Relaxed surfaces of LaGeSe3 (P21/c)

Miller indices refer to the conventional cell with roughly a = 14.2 Å, b = 4.1 Å, c = 8.6 Å, beta = 83.1°. A slab's termination, or an adsorbate's site, needn't be the most stable one. Unless it was free, the lattice is the bulk crystal's, which may come from another functional.

A (100) slab (4 Ge, 4 La and 12 Se atoms), relaxed in r2SCAN+rVV10:
20
Lattice="4.1076 0 0 0 8.6482 0 0 0 27.1541" pbc="T T F"
Ge 1.056 2.312 7.948
Ge 0.997 6.636 7.948
Se 3.093 0.698 8.136
Se 3.068 5.022 8.136
Se 1.044 2.819 10.459
Se 1.01 7.143 10.459
La 2.985 0.668 11.169
La 3.177 4.992 11.169
Se 0.727 0.714 13.568
Se 3.38 2.744 13.586
Se 1.326 5.039 13.568
Se 2.781 7.068 13.586
La 1.123 2.79 15.986
La 0.931 7.114 15.986
Se 3.064 0.639 16.695
Se 3.097 4.963 16.695
Se 1.014 2.76 19.018
Se 1.039 7.084 19.018
Ge 3.051 1.146 19.206
Ge 3.11 5.47 19.206
